Relaxed structures: Fm-3m NaBr(110) on Cmcm InVO4(001)

4 cells of NaBr(110) on 4 of InVO4(001), with [1-11] along [1-10]; the film is strained by +1.4% and −2.4% in the plane and −0.1% along its normal. The learned potential PET-MAD placed the film on the substrate, for up to three pairs of terminations. DFT then relaxed up to 6 Å on each side of the interface, with the rest of the substrate held and the rest of the film rigid, and the same atoms of each slab alone.

The interface (36 Br, 24 In, 36 Na, 96 O and 24 V atoms), relaxed in r2SCAN+rVV10:
216
Lattice="-10.2185 0 0 3.745 -9.5075 0 0 0 53.76" pbc="T T F"
O -4.389 -8.549 7.458
O -6.261 -3.795 7.458
O 2.093 -8.237 7.635
O 0.221 -3.483 7.635
In -6.299 -9.046 7.893
In -8.171 -4.292 7.893
V -4.043 -7.768 9.054
V 1.291 -7.691 9.101
O -3.711 -6.135 9.089
O 1.484 -5.88 9.126
V -5.916 -3.014 9.054
V -0.581 -2.938 9.101
O -5.584 -1.381 9.089
O -0.389 -1.126 9.126
O -0.284 -8.213 9.206
O -2.157 -3.46 9.206
O -5.655 -8.043 9.704
O -7.527 -3.289 9.704
O -3.013 -8.536 10.095
O -4.885 -3.782 10.095
O 2.001 -8.315 10.459
O 0.129 -3.561 10.459
In -3.157 -4.763 10.655
In -5.029 -0.009 10.655
In 3.707 -9.493 10.992
In 1.834 -4.739 10.992
O -1.47 -5.923 11.136
O -3.343 -1.169 11.136
O -6.628 -5.889 11.202
O -8.501 -1.135 11.202
O -0.79 -8.252 12.455
V -0.74 -6.495 12.51
V -5.798 -6.442 12.522
O -4.168 -5.761 12.452
O 0.912 -5.834 12.546
O -2.663 -3.499 12.455
V -7.67 -1.688 12.522
V -2.612 -1.742 12.51
O -0.961 -1.08 12.546
O -6.041 -1.007 12.452
O -5.853 -8.222 12.588
O -7.726 -3.468 12.588
O -6.599 -5.943 13.887
O -1.49 -5.943 13.887
O -8.471 -1.19 13.887
O -3.362 -1.19 13.887
In -3.237 -4.754 14.17
In 1.873 -4.754 14.17
In -5.109 0 14.17
In 0 0 14.17
O -3.111 -8.318 14.454
O 1.998 -8.318 14.454
O -4.984 -3.564 14.454
O 0.125 -3.564 14.454
O -5.534 -8.454 15.826
O -0.425 -8.454 15.826
V -3.894 -7.785 15.826
V 1.215 -7.785 15.826
O -3.873 -6.014 15.826
O 1.236 -6.014 15.826
O -7.407 -3.7 15.826
O -2.297 -3.7 15.826
V -5.767 -3.031 15.826
V -0.657 -3.031 15.826
O -5.745 -1.26 15.826
O -0.636 -1.26 15.826
O -3.111 -8.318 17.197
O 1.998 -8.318 17.197
O -4.984 -3.564 17.197
O 0.125 -3.564 17.197
In -3.237 -4.754 17.481
In 1.873 -4.754 17.481
In -5.109 0 17.481
In 0 0 17.481
O -6.599 -5.943 17.765
O -1.49 -5.943 17.765
O -8.471 -1.19 17.765
O -3.362 -1.19 17.765
O -5.837 -8.247 19.136
O -0.728 -8.247 19.136
V -5.816 -6.476 19.136
V -0.707 -6.476 19.136
O -4.176 -5.808 19.136
O 0.933 -5.808 19.136
O -7.71 -3.494 19.136
O -2.6 -3.494 19.136
V -7.688 -1.723 19.136
V -2.579 -1.723 19.136
O -6.048 -1.054 19.136
O -0.939 -1.054 19.136
O -6.599 -5.943 20.508
O -1.49 -5.943 20.508
O -8.471 -1.19 20.508
O -3.362 -1.19 20.508
In -3.237 -4.754 20.791
In 1.873 -4.754 20.791
In -5.109 0 20.791
In 0 0 20.791
O -3.111 -8.318 21.075
O 1.998 -8.318 21.075
O -4.984 -3.564 21.075
O 0.125 -3.564 21.075
O -5.525 -8.413 22.425
V -3.886 -7.778 22.439
V 1.224 -7.799 22.45
O -3.85 -6.006 22.444
O 1.231 -6.033 22.449
O -2.292 -3.68 22.431
V -5.784 -3.054 22.436
V -0.637 -3.01 22.446
O -5.778 -1.279 22.404
O -0.421 -8.481 22.459
O -7.4 -3.746 22.451
O -0.587 -1.247 22.471
O -3.111 -8.323 23.807
O 2.028 -8.311 23.805
O 0.107 -3.612 23.799
O -4.971 -3.541 23.804
In -5.154 -0.062 24.04
In -3.231 -4.719 24.052
In -6.383 -9.393 24.172
In 1.838 -4.814 24.151
O -8.494 -1.155 24.397
O -3.347 -1.145 24.445
O -1.556 -5.975 24.547
O -6.633 -5.902 24.535
O -7.787 -3.525 25.687
O -2.465 -3.456 25.706
V -7.737 -1.813 25.746
V -2.46 -1.663 25.741
O -6.005 -1.209 25.671
O -0.901 -1.055 25.673
O -0.778 -8.367 25.776
O -5.783 -8.129 25.815
V -0.737 -6.593 25.836
O 0.823 -5.961 25.762
O -4.1 -5.7 25.772
V -5.775 -6.41 25.879
In -2.979 -4.748 27.243
O -8.397 -1.344 27.16
O -3.152 -1.125 27.225
In -5.014 -0.323 27.219
O -1.533 -6.188 27.344
O -6.363 -5.84 27.319
Na 1.834 -4.748 27.511
Na -10.163 -0.016 27.597
Br -4.05 -3.493 29.093
Br -2.682 -9.376 29.188
Na -5.835 -5.644 29.601
Br -0.017 -4.545 29.631
Br 2.886 -7.89 29.721
Na -1.293 -6.945 29.728
Br -3.584 -6.35 31.474
Br -6.92 -3.859 31.587
Na 1.522 -6.184 31.706
Na -1.874 -3.823 31.714
Na -5.43 -8.64 31.78
Br -0.154 -8.56 31.791
Br -0.351 -1.504 31.8
Na -5.46 -1.418 31.841
Na -5.316 -5.033 33.74
Na -8.828 -2.699 33.689
Br -3.7 -2.687 33.722
Br -7.249 -0.275 33.741
Na -2.061 -0.274 33.722
Na -1.868 -7.425 33.794
Br -6.959 -7.35 33.816
Br -0.242 -5.069 33.782
Na -5.213 -8.603 35.858
Br -0.104 -8.603 35.858
Br -3.595 -6.226 35.858
Na 1.514 -6.226 35.858
Br -7.086 -3.849 35.858
Na -1.977 -3.849 35.858
Na -5.467 -1.472 35.858
Br -0.358 -1.472 35.858
Br -6.959 -7.414 37.938
Na -1.849 -7.414 37.938
Na -5.34 -5.037 37.938
Br -0.231 -5.037 37.938
Na -8.831 -2.66 37.938
Br -3.722 -2.66 37.938
Br -7.213 -0.284 37.938
Na -2.104 -0.284 37.938
Na -5.213 -8.603 40.019
Br -0.104 -8.603 40.019
Br -3.595 -6.226 40.019
Na 1.514 -6.226 40.019
Br -7.086 -3.849 40.019
Na -1.977 -3.849 40.019
Na -5.467 -1.472 40.019
Br -0.358 -1.472 40.019
Br -6.958 -7.415 42.12
Na -1.852 -7.412 42.062
Na -5.343 -5.036 42.062
Br -0.23 -5.038 42.12
Na -8.834 -2.659 42.062
Br -3.721 -2.661 42.12
Br -7.212 -0.284 42.12
Na -2.106 -0.282 42.062
Br -0.106 -8.6 44.142
Br -3.597 -6.223 44.142
Br -7.088 -3.846 44.142
Br -0.36 -1.469 44.142
Na -5.211 -8.603 44.292
Na 1.517 -6.226 44.292
Na -1.974 -3.849 44.292
Na -5.465 -1.472 44.292
Na -1.855 -7.41 46.067
Na -5.346 -5.033 46.067
Na -8.837 -2.656 46.067
Na -2.109 -0.279 46.067
Br -6.956 -7.415 46.314
Br -0.228 -5.039 46.314
Br -3.719 -2.662 46.314
Br -7.21 -0.285 46.314

The strained slab of Fm-3m NaBr(110) alone (36 Br and 36 Na atoms), relaxed in r2SCAN+rVV10:
72
Lattice="-10.2185 0 0 3.745 -9.5075 0 0 0 30.24" pbc="T T F"
Br -6.949 -7.414 6.747
Br -0.225 -5.048 6.745
Br -3.712 -2.661 6.747
Br -7.206 -0.292 6.746
Na -1.851 -7.419 6.991
Na -5.337 -5.032 6.988
Na -8.833 -2.666 6.989
Na -2.099 -0.278 6.992
Na -5.205 -8.605 8.766
Na 1.524 -6.23 8.767
Na -1.967 -3.853 8.764
Na -5.458 -1.475 8.772
Br -0.099 -8.604 8.918
Br -3.592 -6.226 8.917
Br -7.081 -3.851 8.917
Br -0.353 -1.474 8.915
Br -6.951 -7.42 10.942
Br -0.222 -5.04 10.94
Br -3.713 -2.666 10.94
Br -7.204 -0.286 10.941
Na -1.843 -7.413 10.994
Na -5.336 -5.04 10.993
Na -8.827 -2.662 10.994
Na -2.099 -0.287 10.993
Na -5.205 -8.605 13.039
Br -0.096 -8.605 13.039
Br -3.587 -6.229 13.039
Na 1.522 -6.229 13.039
Br -7.078 -3.852 13.039
Na -1.969 -3.852 13.039
Na -5.459 -1.475 13.039
Br -0.35 -1.475 13.039
Br -6.951 -7.417 15.12
Na -1.841 -7.417 15.12
Na -5.332 -5.04 15.12
Br -0.223 -5.04 15.12
Na -8.823 -2.663 15.12
Br -3.714 -2.663 15.12
Br -7.205 -0.286 15.12
Na -2.096 -0.286 15.12
Na -5.205 -8.605 17.201
Br -0.096 -8.605 17.201
Br -3.587 -6.229 17.201
Na 1.522 -6.229 17.201
Br -7.078 -3.852 17.201
Na -1.969 -3.852 17.201
Na -5.459 -1.475 17.201
Br -0.35 -1.475 17.201
Na -1.844 -7.415 19.243
Na -5.335 -5.039 19.243
Na -8.825 -2.662 19.243
Na -2.098 -0.285 19.243
Br -6.95 -7.417 19.301
Br -0.222 -5.041 19.301
Br -3.713 -2.664 19.301
Br -7.204 -0.287 19.301
Br -0.098 -8.603 21.323
Br -3.589 -6.226 21.323
Br -7.08 -3.849 21.323
Br -0.352 -1.472 21.323
Na -5.203 -8.606 21.473
Na 1.525 -6.229 21.473
Na -1.966 -3.852 21.473
Na -5.457 -1.475 21.473
Na -1.847 -7.413 23.249
Na -5.338 -5.036 23.249
Na -8.829 -2.659 23.249
Na -2.101 -0.282 23.249
Br -6.948 -7.418 23.495
Br -0.22 -5.042 23.495
Br -3.711 -2.665 23.495
Br -7.202 -0.288 23.495
